Relaxed structures from a DFT study of interstitial Fe inside the layer in free-standing monolayer 1T-SnS2

They can include metastable forms and reference structures, such as a clean host or a free molecule. Learned potentials proposed many of the starting structures, and made any amorphous part.

A slab (FeS72Sn36, charge +2, net moment 4 μB), relaxed in r2SCAN+rVV10:
109
Lattice="21.931 0 0 -10.9655 18.9928 0 0 0 19" pbc="T T F"
Fe 9.14 17.942 7.45
S 20.105 1.033 8.364
S 7.336 16.896 8.362
S 10.946 16.894 8.362
S 5.485 1.048 8.51
S 12.797 1.048 8.509
S 1.829 1.054 8.498
S 9.141 1.051 8.515
S 16.452 1.054 8.496
S 3.652 4.222 8.511
S 7.311 4.218 8.507
S 10.971 4.218 8.506
S 14.63 4.222 8.509
S 1.827 7.385 8.534
S 5.483 7.386 8.516
S 9.141 7.387 8.506
S 12.799 7.386 8.514
S 16.456 7.385 8.531
S -3.649 10.552 8.547
S 0.001 10.552 8.548
S 3.657 10.554 8.532
S 7.308 10.554 8.51
S 10.973 10.554 8.508
S 14.626 10.554 8.53
S -1.824 13.713 8.547
S 9.141 13.716 8.495
S -3.654 16.878 8.531
S 0.006 16.878 8.531
S -0.036 4.217 8.564
S 18.319 4.217 8.563
S -1.824 7.384 8.561
S -5.48 13.717 8.559
S 1.833 13.717 8.559
S 5.469 13.75 8.561
S 12.814 13.75 8.559
S -7.328 16.849 8.56
S 3.68 16.849 8.561
Sn 0.039 0.02 9.943
Sn 18.243 0.021 9.941
Sn 9.142 15.784 9.94
Sn 3.688 0.001 9.977
Sn 7.324 0.003 9.991
Sn 10.959 0.004 9.99
Sn 14.595 0.001 9.976
Sn 1.848 3.189 9.979
Sn 5.495 3.169 9.977
Sn 9.141 3.168 9.976
Sn 12.788 3.169 9.975
Sn 16.435 3.189 9.976
Sn 3.667 6.336 9.992
Sn 7.317 6.328 9.976
Sn 10.966 6.328 9.975
Sn 14.615 6.336 9.99
Sn -3.669 6.373 10.022
Sn 0.02 6.372 10.024
Sn -5.478 9.497 10.005
Sn -1.824 9.507 10.021
Sn 1.829 9.497 10.008
Sn 5.485 9.484 9.991
Sn 9.141 9.485 9.975
Sn 12.797 9.484 9.989
Sn -7.279 12.625 10.02
Sn 3.631 12.626 10.021
Sn 7.301 12.635 9.976
Sn 10.981 12.634 9.974
Sn -3.642 12.655 10.02
Sn -0.006 12.655 10.02
Sn -5.435 15.819 10.021
Sn -1.824 15.824 10.006
Sn 1.787 15.82 10.02
Sn -1.825 3.327 10.128
Sn -8.995 15.745 10.122
Sn 5.346 15.745 10.124
S 9.142 17.937 11.319
S -0.028 2.084 11.423
S 3.639 2.097 11.441
S 7.308 2.11 11.447
S 10.975 2.111 11.446
S 14.644 2.098 11.439
S 18.309 2.085 11.422
S 5.485 5.269 11.448
S 9.142 5.275 11.443
S 12.798 5.269 11.446
S 7.318 8.445 11.447
S 10.965 8.445 11.446
S 9.142 11.629 11.439
S 7.32 14.811 11.42
S 10.963 14.81 11.419
S -9.172 17.921 11.42
S 5.524 17.921 11.421
S 1.83 5.268 11.465
S 16.452 5.268 11.463
S 3.661 8.44 11.464
S 14.621 8.439 11.462
S -3.659 8.454 11.49
S 0.01 8.454 11.491
S -5.472 11.594 11.489
S -1.824 11.606 11.494
S 1.823 11.594 11.49
S 5.492 11.61 11.463
S 12.791 11.61 11.461
S -7.241 14.733 11.546
S 3.593 14.733 11.547
S -3.638 14.77 11.489
S -0.011 14.771 11.489
S -5.486 17.939 11.463
S -1.824 17.939 11.462
S 1.838 17.939 11.463
S -1.825 5.353 11.55

A slab (FeS72Sn36, net moment 2 μB), relaxed in r2SCAN+rVV10:
109
Lattice="21.931 0 0 -10.9655 18.9928 0 0 0 19" pbc="T T F"
S 11.17 16.767 7.832
S 19.867 1.032 8.07
S 5.502 1.071 8.122
S 9.132 1.067 8.133
S 12.749 1.077 8.15
S 0.011 4.193 8.118
S 3.673 4.226 8.125
S 7.312 4.224 8.139
S 14.58 4.246 8.149
S 18.24 4.213 8.12
S -1.826 7.376 8.097
S 1.832 7.376 8.106
S 5.488 7.38 8.118
S 9.134 7.378 8.133
S 12.78 7.383 8.127
S 16.442 7.374 8.114
S -3.646 10.538 8.093
S 0.008 10.546 8.093
S 7.313 10.531 8.112
S 10.962 10.525 8.108
S 14.635 10.52 8.096
S 3.663 10.55 8.1
S 12.814 13.635 8.068
S -5.459 13.705 8.077
S -1.813 13.717 8.093
S 1.834 13.721 8.092
S 5.509 13.721 8.105
S -7.228 16.91 8.076
S -3.622 16.888 8.103
S 0.005 16.895 8.115
S 3.641 16.92 8.114
S 7.216 17.1 8.064
S 1.833 1.063 8.192
S 16.334 1.121 8.183
S 10.952 4.226 8.15
S 9.134 13.707 8.173
Fe 9.442 17.771 8.655
Sn 20.081 3.13 9.547
Sn -7.289 12.641 9.54
Sn -3.64 12.653 9.55
Sn -9.107 15.809 9.451
Sn -5.454 15.819 9.544
Sn 5.501 15.864 9.536
Sn 3.71 -0.001 9.583
Sn 7.323 -0.002 9.589
Sn 10.945 0.005 9.604
Sn 14.553 0.026 9.628
Sn 1.86 3.192 9.597
Sn 5.493 3.171 9.607
Sn 9.13 3.171 9.616
Sn 12.766 3.181 9.633
Sn 16.392 3.21 9.629
Sn -0.005 6.321 9.564
Sn 3.66 6.338 9.582
Sn 7.308 6.332 9.603
Sn 10.957 6.334 9.611
Sn 14.606 6.346 9.601
Sn 18.276 6.321 9.57
Sn -5.472 9.485 9.566
Sn -1.82 9.489 9.559
Sn 1.829 9.495 9.563
Sn 5.479 9.488 9.574
Sn 9.138 9.484 9.594
Sn 12.8 9.485 9.578
Sn 7.303 12.621 9.58
Sn 10.993 12.615 9.568
Sn 0.01 12.659 9.557
Sn 3.661 12.671 9.555
Sn -1.812 15.823 9.57
Sn 1.836 15.831 9.566
Sn 18.111 0.095 9.709
Sn 0.18 0.07 9.878
Sn 9.167 15.636 9.853
S -1.824 5.254 11.022
S -3.644 8.436 11.032
S 0.003 8.435 11.028
S 3.652 8.446 11.041
S -5.469 11.604 11.02
S -1.818 11.601 11.022
S 1.836 11.608 11.024
S 5.475 11.598 11.039
S 12.816 11.59 11.035
S -7.312 14.771 10.975
S -3.646 14.759 11.023
S 0.012 14.763 11.031
S 3.678 14.779 11.014
S -5.456 17.923 11.046
S 3.673 2.106 11.07
S 7.308 2.106 11.072
S 10.939 2.112 11.087
S 14.571 2.138 11.112
S 0 2.185 11.123
S 18.227 2.195 11.106
S 1.831 5.29 11.051
S 5.477 5.284 11.065
S 9.126 5.284 11.078
S 12.778 5.299 11.084
S 16.434 5.315 11.071
S 7.302 8.445 11.058
S 10.967 8.448 11.062
S 14.626 8.453 11.052
S 9.149 11.595 11.054
S 7.249 14.735 11.105
S 11.084 14.719 11.09
S -9.03 17.854 11.103
S -1.833 17.926 11.058
S 1.788 17.928 11.07
S 5.384 17.933 11.101
S 8.98 18.025 11.168

A slab (FeS72Sn36, net moment 2 μB), relaxed in r2SCAN+rVV10:
109
Lattice="21.931 0 0 -10.9655 18.9928 0 0 0 19" pbc="T T F"
S 5.501 1.066 7.828
S 9.139 1.062 7.812
S 12.778 1.066 7.828
S 20.105 1.057 7.844
S 0.021 4.212 7.839
S 3.674 4.23 7.828
S 7.316 4.223 7.822
S 10.963 4.223 7.822
S 14.605 4.23 7.827
S 18.258 4.212 7.838
S -1.826 7.385 7.801
S 1.832 7.386 7.808
S 5.49 7.383 7.811
S 9.14 7.382 7.821
S 12.79 7.383 7.811
S 16.447 7.386 7.808
S 7.313 10.532 7.826
S 10.967 10.532 7.826
S 14.621 10.55 7.807
S -3.654 10.552 7.796
S 0.003 10.552 7.796
S 3.658 10.55 7.807
S -5.483 13.719 7.802
S -1.826 13.719 7.797
S 1.831 13.719 7.801
S 5.502 13.707 7.837
S 12.777 13.706 7.837
S -7.308 16.905 7.839
S -3.653 16.886 7.809
S 0.001 16.886 7.809
S 3.656 16.905 7.839
S 7.313 16.882 7.844
S 10.968 16.881 7.845
S 1.859 1.073 7.899
S 16.418 1.074 7.897
S 9.14 13.678 7.893
Fe 9.14 17.94 9.096
Sn 3.727 0.005 9.326
Sn 7.33 -0.001 9.281
Sn 10.949 -0.001 9.281
Sn 14.552 0.005 9.326
Sn 20.105 3.123 9.278
Sn 1.868 3.225 9.326
Sn 5.502 3.176 9.302
Sn 9.14 3.169 9.291
Sn 12.777 3.176 9.302
Sn 16.411 3.226 9.326
Sn -3.649 6.331 9.273
Sn -0.002 6.331 9.273
Sn 3.664 6.348 9.28
Sn 7.314 6.33 9.29
Sn 10.965 6.33 9.29
Sn 14.615 6.348 9.28
Sn -5.478 9.499 9.266
Sn -1.826 9.498 9.261
Sn 1.826 9.499 9.266
Sn 5.474 9.482 9.28
Sn 9.14 9.476 9.301
Sn 12.805 9.482 9.28
Sn 7.28 12.599 9.323
Sn 10.999 12.598 9.323
Sn -7.307 12.666 9.272
Sn -3.653 12.662 9.261
Sn 0.001 12.662 9.262
Sn 3.656 12.667 9.272
Sn -5.484 15.825 9.274
Sn -1.826 15.825 9.267
Sn 1.832 15.825 9.273
Sn 5.523 15.85 9.279
Sn 12.757 15.849 9.279
Sn 0.251 0.145 9.546
Sn 18.028 0.146 9.541
Sn 9.14 15.539 9.534
S -1.826 5.264 10.734
S -3.649 8.445 10.732
S -0.002 8.446 10.732
S 3.651 8.445 10.746
S 14.628 8.445 10.746
S -5.476 11.609 10.732
S -1.826 11.607 10.727
S 1.825 11.609 10.732
S -7.32 14.778 10.734
S -3.653 14.767 10.733
S 0.001 14.767 10.733
S 3.668 14.779 10.734
S -1.826 17.931 10.747
S 3.694 2.133 10.783
S 7.326 2.11 10.757
S 10.954 2.11 10.757
S 14.585 2.133 10.782
S 1.849 5.323 10.766
S 5.49 5.289 10.757
S 9.139 5.277 10.757
S 12.789 5.289 10.757
S 16.43 5.323 10.766
S 7.304 8.431 10.756
S 10.975 8.431 10.756
S 5.454 11.567 10.765
S 9.14 11.564 10.78
S 12.825 11.567 10.765
S -5.431 17.932 10.767
S 1.779 17.932 10.767
S 0.054 2.233 10.87
S 18.225 2.232 10.868
S 7.236 14.667 10.865
S 11.043 14.666 10.865
S -9.005 17.923 10.87
S 5.355 17.923 10.868
S 9.138 17.931 11.204

A slab (FeS72Sn36, net moment 4 μB), relaxed in r2SCAN+rVV10:
109
Lattice="21.931 0 0 -10.9655 18.9928 0 0 0 19" pbc="T T F"
S 11.191 16.755 7.815
S 20 1.077 8.121
S 12.813 13.634 8.118
S -5.46 13.706 8.149
S -7.226 16.91 8.119
S 7.247 16.962 8.12
S 1.829 1.084 8.213
S 5.506 1.071 8.166
S 9.144 1.065 8.19
S 12.775 1.059 8.206
S 16.396 1.087 8.226
S 0.007 4.222 8.217
S 3.663 4.24 8.187
S 7.32 4.23 8.193
S 10.958 4.227 8.201
S 14.61 4.237 8.206
S 18.254 4.226 8.215
S -1.826 7.38 8.203
S 1.826 7.379 8.198
S 5.485 7.386 8.193
S 9.136 7.376 8.192
S 12.79 7.379 8.19
S 16.451 7.372 8.197
S -3.642 10.544 8.181
S 7.299 10.538 8.185
S 10.965 10.528 8.165
S 14.629 10.526 8.168
S 0 10.552 8.192
S 3.661 10.558 8.197
S -1.814 13.712 8.18
S 1.834 13.721 8.2
S 5.485 13.712 8.213
S 9.115 13.708 8.213
S -3.628 16.891 8.167
S 0.014 16.89 8.195
S 3.639 16.902 8.212
Fe 9.385 17.799 8.415
Sn -9.099 15.807 9.494
Sn 3.707 0.005 9.616
Sn 7.324 0.003 9.644
Sn 12.799 9.487 9.644
Sn -7.292 12.646 9.609
Sn 10.988 12.619 9.614
Sn -3.647 12.658 9.634
Sn -5.458 15.823 9.609
Sn -1.821 15.827 9.649
Sn 10.952 0.005 9.669
Sn 14.57 0.015 9.687
Sn 18.147 0.076 9.738
Sn -1.842 3.2 9.701
Sn 1.863 3.207 9.663
Sn 5.497 3.175 9.659
Sn 9.137 3.171 9.667
Sn 12.777 3.177 9.681
Sn 16.411 3.204 9.689
Sn -3.659 6.341 9.672
Sn 0.002 6.341 9.67
Sn 3.664 6.343 9.664
Sn 7.313 6.332 9.666
Sn 10.962 6.332 9.666
Sn 14.611 6.343 9.67
Sn -5.477 9.493 9.65
Sn -1.825 9.498 9.659
Sn 1.828 9.498 9.662
Sn 5.478 9.486 9.662
Sn 9.139 9.484 9.657
Sn 7.293 12.614 9.66
Sn 0.001 12.66 9.657
Sn 3.648 12.657 9.668
Sn 1.817 15.829 9.67
Sn 5.445 15.825 9.697
Sn 0.147 0.096 9.828
Sn 9.127 15.656 9.83
S -7.318 14.779 11.04
S 3.662 2.097 11.116
S 7.315 2.105 11.124
S 10.947 2.111 11.141
S 1.837 5.288 11.139
S 5.486 5.284 11.131
S 9.135 5.28 11.134
S 12.785 5.295 11.141
S 16.437 5.301 11.149
S -3.651 8.447 11.131
S -0.002 8.443 11.134
S 3.661 8.44 11.134
S 7.307 8.439 11.13
S 10.974 8.443 11.123
S 14.616 8.449 11.126
S -5.482 11.618 11.101
S -1.83 11.61 11.119
S 1.826 11.611 11.132
S 5.478 11.595 11.137
S 9.154 11.612 11.114
S 12.804 11.605 11.096
S -3.663 14.769 11.101
S -0.002 14.768 11.128
S 11.042 14.757 11.093
S -9.083 17.881 11.094
S -5.473 17.932 11.096
S -1.835 17.941 11.125
S 1.802 17.937 11.147
S 9.067 17.981 11.123
S 14.602 2.122 11.156
S 18.233 2.142 11.175
S 0.024 2.152 11.185
S -1.826 5.301 11.155
S 7.285 14.732 11.185
S 3.634 14.76 11.152
S 5.434 17.96 11.173

A slab (FeS72Sn36, charge +1, net moment 3 μB), relaxed in r2SCAN+rVV10:
109
Lattice="21.931 0 0 -10.9655 18.9928 0 0 0 19" pbc="T T F"
S 11.209 16.741 7.844
S 19.985 1.076 8.106
S 12.817 13.645 8.133
S -7.235 16.9 8.133
S 7.237 16.974 8.106
S 1.819 1.071 8.205
S 5.5 1.072 8.164
S 9.137 1.063 8.181
S 12.769 1.068 8.188
S 16.388 1.09 8.2
S -0.01 4.203 8.197
S 3.667 4.232 8.171
S 7.313 4.226 8.181
S 10.958 4.226 8.188
S 14.599 4.236 8.188
S 18.269 4.213 8.194
S -1.828 7.379 8.183
S 1.828 7.381 8.178
S 5.485 7.386 8.176
S 9.135 7.383 8.181
S 12.786 7.385 8.181
S 16.448 7.377 8.182
S -3.649 10.543 8.176
S 7.307 10.538 8.171
S 10.96 10.531 8.163
S 14.632 10.526 8.17
S 0.004 10.55 8.177
S 3.66 10.555 8.177
S -5.464 13.707 8.16
S -1.817 13.717 8.176
S 1.834 13.722 8.183
S 5.494 13.737 8.197
S 9.121 13.72 8.206
S -3.627 16.887 8.171
S 0.008 16.889 8.182
S 3.659 16.894 8.194
Fe 9.401 17.788 8.411
Sn -9.083 15.797 9.521
Sn 3.71 0.003 9.618
Sn 7.324 0.001 9.644
Sn 1.863 3.205 9.643
Sn 5.497 3.175 9.648
Sn 0.001 6.344 9.648
Sn 3.663 6.342 9.644
Sn -5.476 9.492 9.645
Sn -1.825 9.499 9.645
Sn 1.826 9.498 9.642
Sn 5.478 9.486 9.643
Sn 9.138 9.481 9.647
Sn 12.8 9.485 9.643
Sn -7.287 12.639 9.621
Sn 7.295 12.613 9.643
Sn 10.992 12.616 9.618
Sn -3.644 12.656 9.636
Sn 0 12.659 9.645
Sn 3.645 12.656 9.648
Sn -5.45 15.82 9.622
Sn -1.82 15.825 9.645
Sn 10.948 0.005 9.655
Sn 14.564 0.019 9.663
Sn 18.145 0.077 9.702
Sn -1.845 3.204 9.671
Sn 9.134 3.172 9.656
Sn 12.771 3.179 9.663
Sn 16.405 3.207 9.663
Sn -3.661 6.345 9.652
Sn 7.312 6.332 9.651
Sn 10.96 6.333 9.655
Sn 14.609 6.345 9.655
Sn 1.813 15.827 9.652
Sn 5.44 15.825 9.672
Sn 0.151 0.086 9.821
Sn 9.138 15.657 9.824
S 3.658 2.101 11.105
S 7.307 2.109 11.116
S 10.955 2.113 11.126
S 14.601 2.123 11.135
S 18.257 2.15 11.139
S -1.828 5.287 11.129
S 1.83 5.283 11.116
S 5.478 5.279 11.115
S 9.132 5.281 11.122
S 12.786 5.285 11.126
S 16.441 5.294 11.127
S -3.651 8.444 11.117
S 0.002 8.443 11.114
S 3.652 8.444 11.112
S 7.307 8.446 11.114
S 10.966 8.447 11.115
S 14.622 8.447 11.118
S -5.476 11.607 11.105
S -1.824 11.606 11.111
S 1.828 11.605 11.114
S 5.478 11.602 11.116
S 9.148 11.611 11.104
S 12.802 11.602 11.102
S -7.318 14.777 11.058
S -3.652 14.768 11.106
S 0 14.769 11.118
S 3.645 14.768 11.129
S 11.045 14.764 11.1
S -9.09 17.875 11.1
S -5.473 17.934 11.102
S -1.83 17.935 11.119
S 1.809 17.936 11.127
S 5.44 17.935 11.138
S 9.07 17.978 11.101
S -0.012 2.154 11.155
S 7.266 14.762 11.156

A slab (FeS72Sn36, charge +2, net moment 4 μB), relaxed in HSE06:
109
Lattice="21.9573 0 0 -10.9787 19.0156 0 0 0 19" pbc="T T F"
Fe 9.152 17.964 7.396
S 20.125 1.029 8.4
S 7.345 16.92 8.399
S 10.951 16.918 8.397
S 1.836 1.062 8.557
S 5.49 1.051 8.587
S 9.148 1.056 8.596
S 12.806 1.052 8.587
S 16.459 1.063 8.557
S -0.044 4.232 8.64
S 3.654 4.232 8.587
S 7.317 4.226 8.586
S 10.98 4.226 8.587
S 14.642 4.232 8.588
S 18.34 4.232 8.64
S -1.83 7.397 8.642
S 1.826 7.398 8.612
S 5.487 7.397 8.596
S 9.149 7.398 8.587
S 12.81 7.397 8.597
S 16.47 7.398 8.613
S -3.658 10.567 8.63
S -0.003 10.567 8.629
S 3.657 10.567 8.612
S 7.312 10.567 8.587
S 10.985 10.567 8.588
S 14.64 10.567 8.613
S -5.489 13.734 8.642
S -1.83 13.732 8.629
S 1.828 13.735 8.641
S 9.148 13.725 8.557
S 5.463 13.77 8.638
S 12.834 13.77 8.639
S -7.338 16.864 8.639
S -3.66 16.901 8.612
S 0 16.902 8.612
S 3.677 16.865 8.638
Sn 0.026 0.017 9.955
Sn 3.685 0.002 10.031
Sn 14.611 0.003 10.031
Sn 18.269 0.017 9.955
Sn 1.843 3.194 10.031
Sn 5.496 3.175 10.038
Sn 9.148 3.174 10.041
Sn 12.8 3.175 10.039
Sn 16.453 3.193 10.032
Sn 7.322 6.338 10.041
Sn 10.975 6.338 10.042
Sn 9.148 9.501 10.038
Sn 7.306 12.655 10.031
Sn 10.99 12.655 10.031
Sn 9.148 15.817 9.953
Sn 7.328 0.007 10.055
Sn 10.968 0.007 10.055
Sn 3.668 6.346 10.055
Sn 14.628 6.346 10.057
Sn -3.678 6.386 10.087
Sn 0.018 6.386 10.087
Sn -5.489 9.51 10.073
Sn -1.83 9.522 10.087
Sn 1.828 9.51 10.072
Sn 5.489 9.498 10.055
Sn 12.808 9.498 10.056
Sn -7.289 12.64 10.087
Sn 3.629 12.64 10.086
Sn -3.649 12.673 10.088
Sn -0.011 12.673 10.087
Sn -5.441 15.841 10.087
Sn -1.83 15.846 10.072
Sn 1.781 15.841 10.086
Sn -1.831 3.348 10.195
Sn -8.996 15.759 10.195
Sn 5.336 15.76 10.193
S 9.149 17.961 11.331
S -0.037 2.077 11.444
S 18.334 2.076 11.444
S 7.333 14.842 11.443
S 10.964 14.842 11.443
S -9.201 17.948 11.443
S 5.54 17.948 11.443
S 3.634 2.1 11.48
S 7.311 2.116 11.495
S 10.985 2.116 11.495
S 14.663 2.1 11.481
S 1.827 5.273 11.509
S 5.486 5.276 11.494
S 9.148 5.283 11.492
S 12.81 5.276 11.496
S 16.47 5.273 11.509
S -3.667 8.467 11.541
S 0.007 8.467 11.541
S 3.662 8.451 11.512
S 7.323 8.458 11.495
S 10.973 8.458 11.496
S 14.634 8.451 11.513
S -5.481 11.609 11.541
S -1.83 11.622 11.545
S 1.821 11.609 11.54
S 5.497 11.63 11.508
S 12.799 11.63 11.509
S 9.148 11.651 11.481
S -3.644 14.791 11.541
S -0.016 14.791 11.54
S -5.501 17.964 11.509
S -1.83 17.964 11.512
S 1.84 17.964 11.508
S -1.83 5.368 11.604
S -7.246 14.749 11.604
S 3.586 14.75 11.602

A slab (FeS72Sn36, net moment 2 μB), relaxed in HSE06:
109
Lattice="21.9573 0 0 -10.9787 19.0156 0 0 0 19" pbc="T T F"
S 11.244 16.752 7.84
S 19.86 1.078 8.089
S 12.843 13.637 8.139
S -7.218 16.924 8.144
S 7.168 17.127 8.086
S 1.869 1.077 8.227
S 5.524 1.075 8.195
S 9.145 1.07 8.223
S 12.753 1.083 8.235
S 16.321 1.142 8.232
S 0.007 4.205 8.178
S 3.686 4.238 8.192
S 7.326 4.231 8.223
S 10.964 4.233 8.243
S 18.253 4.236 8.19
S 14.587 4.26 8.234
S -1.831 7.39 8.18
S 1.834 7.389 8.183
S 5.497 7.389 8.197
S 9.147 7.385 8.22
S 12.795 7.39 8.22
S 16.458 7.388 8.204
S 7.321 10.534 8.186
S 10.981 10.523 8.188
S 14.655 10.527 8.187
S -3.65 10.551 8.185
S 0.006 10.561 8.181
S 3.666 10.563 8.18
S -5.457 13.716 8.165
S -1.813 13.732 8.186
S 1.832 13.738 8.178
S 5.51 13.739 8.172
S 9.151 13.687 8.218
S -3.619 16.908 8.19
S 0.001 16.917 8.205
S 3.628 16.939 8.188
Fe 9.448 17.788 8.617
Sn -9.114 15.826 9.484
Sn 3.726 -0.001 9.627
Sn 20.097 3.138 9.581
Sn 1.865 3.198 9.634
Sn -0.007 6.329 9.621
Sn 3.664 6.347 9.641
Sn 18.295 6.333 9.638
Sn -5.479 9.497 9.644
Sn -1.822 9.501 9.632
Sn 1.831 9.508 9.629
Sn 5.485 9.5 9.638
Sn 7.312 12.632 9.625
Sn 11.013 12.619 9.618
Sn -7.294 12.654 9.609
Sn -3.643 12.668 9.626
Sn 0.01 12.675 9.632
Sn 3.665 12.689 9.618
Sn -5.457 15.837 9.612
Sn -1.814 15.843 9.645
Sn 1.834 15.852 9.637
Sn 5.501 15.889 9.577
Sn 7.336 -0.001 9.66
Sn 10.956 0.006 9.681
Sn 14.565 0.029 9.685
Sn 18.119 0.105 9.699
Sn 5.502 3.176 9.668
Sn 9.141 3.176 9.692
Sn 12.779 3.186 9.709
Sn 16.406 3.219 9.685
Sn 7.317 6.34 9.673
Sn 10.969 6.342 9.69
Sn 14.622 6.355 9.679
Sn 9.149 9.494 9.662
Sn 12.818 9.494 9.654
Sn 0.202 0.072 9.871
Sn 9.189 15.634 9.86
S -7.328 14.794 11.017
S 3.672 2.108 11.101
S 7.312 2.111 11.126
S 10.951 2.117 11.149
S -0.004 2.179 11.124
S 18.251 2.189 11.121
S -1.826 5.252 11.061
S 1.832 5.289 11.086
S 5.48 5.29 11.113
S 9.133 5.292 11.138
S 12.791 5.305 11.147
S 16.454 5.317 11.124
S -3.647 8.445 11.091
S 0.005 8.442 11.079
S 3.655 8.455 11.089
S 7.309 8.458 11.11
S 10.977 8.46 11.121
S 14.643 8.462 11.116
S -5.477 11.619 11.081
S -1.819 11.615 11.082
S 1.842 11.623 11.077
S 5.486 11.616 11.08
S 9.16 11.613 11.093
S 12.828 11.603 11.088
S 11.1 14.735 11.109
S -3.652 14.78 11.083
S 0.014 14.783 11.091
S 3.689 14.801 11.057
S 7.262 14.761 11.116
S -9.041 17.879 11.115
S -5.464 17.95 11.094
S -1.836 17.949 11.12
S 1.794 17.953 11.125
S 5.402 17.961 11.119
S 8.994 18.054 11.12
S 14.59 2.141 11.16

A slab (FeS72Sn36, net moment 2 μB), relaxed in HSE06:
109
Lattice="21.9573 0 0 -10.9787 19.0156 0 0 0 19" pbc="T T F"
S 20.128 1.356 7.848
S 0.067 4.3 8.14
S 18.231 4.301 8.139
S 7.436 16.66 8.091
S 10.863 16.66 8.091
S 1.868 1.078 8.225
S 5.513 1.071 8.185
S 9.149 1.064 8.191
S 12.785 1.071 8.184
S 16.43 1.079 8.221
S 3.693 4.245 8.187
S 7.327 4.227 8.215
S 10.971 4.227 8.214
S 14.606 4.246 8.186
S -1.829 7.43 8.158
S 1.854 7.426 8.182
S 5.499 7.384 8.213
S 9.149 7.377 8.233
S 12.799 7.384 8.212
S 16.445 7.426 8.181
S 7.315 10.503 8.226
S 10.983 10.503 8.226
S -3.666 10.578 8.176
S 0.007 10.578 8.176
S 3.671 10.558 8.196
S 14.627 10.558 8.196
S 9.149 13.567 8.23
S -5.494 13.734 8.171
S -1.829 13.741 8.171
S 1.836 13.734 8.171
S 5.504 13.691 8.185
S 12.794 13.69 8.185
S -7.334 16.918 8.174
S -3.662 16.908 8.176
S 0.003 16.908 8.175
S 3.676 16.918 8.173
Fe 9.152 18.3 8.627
Sn -1.829 3.21 9.485
Sn 3.703 0.015 9.629
Sn 7.329 -0.001 9.635
Sn 10.969 -0.001 9.634
Sn 14.596 0.014 9.627
Sn 1.863 3.227 9.621
Sn 16.436 3.228 9.62
Sn -3.667 6.372 9.604
Sn 0.008 6.371 9.605
Sn 3.667 6.353 9.65
Sn 14.631 6.353 9.649
Sn -5.493 9.522 9.636
Sn -1.829 9.526 9.617
Sn 1.835 9.522 9.637
Sn -3.662 12.686 9.623
Sn 0.002 12.686 9.623
Sn 3.666 12.677 9.631
Sn 14.632 12.677 9.63
Sn -5.501 15.844 9.614
Sn -1.83 15.846 9.622
Sn 1.842 15.844 9.613
Sn 5.532 15.834 9.582
Sn 12.767 15.834 9.58
Sn 5.501 3.176 9.66
Sn 9.149 3.166 9.665
Sn 12.797 3.175 9.658
Sn 7.321 6.327 9.682
Sn 10.977 6.327 9.681
Sn 5.483 9.484 9.669
Sn 9.149 9.472 9.699
Sn 12.815 9.485 9.67
Sn 7.307 12.598 9.679
Sn 10.991 12.598 9.679
Sn 9.149 15.638 9.704
Sn 0.166 0.14 9.871
Sn 18.133 0.142 9.864
S -1.83 5.275 11.013
S 3.663 2.126 11.095
S 7.322 2.1 11.106
S 10.978 2.1 11.105
S 14.636 2.126 11.093
S -0.014 2.247 11.114
S 18.311 2.248 11.113
S 1.835 5.309 11.086
S 5.485 5.277 11.117
S 9.15 5.263 11.129
S 12.814 5.276 11.115
S 16.463 5.31 11.085
S 7.309 8.424 11.138
S 10.99 8.424 11.138
S -3.654 8.464 11.074
S -0.005 8.464 11.074
S 3.649 8.451 11.11
S 14.65 8.45 11.109
S -5.488 11.634 11.082
S -1.83 11.633 11.073
S 1.829 11.634 11.082
S 5.466 11.59 11.117
S 12.833 11.589 11.117
S 7.275 14.707 11.121
S 11.023 14.706 11.12
S -7.34 14.806 11.055
S -3.665 14.797 11.071
S 0.006 14.797 11.07
S 3.68 14.806 11.056
S 9.148 17.769 11.126
S -9.091 17.922 11.121
S 5.433 17.923 11.119
S -5.48 17.956 11.08
S -1.829 17.952 11.084
S 1.822 17.956 11.079
S 9.149 11.562 11.152
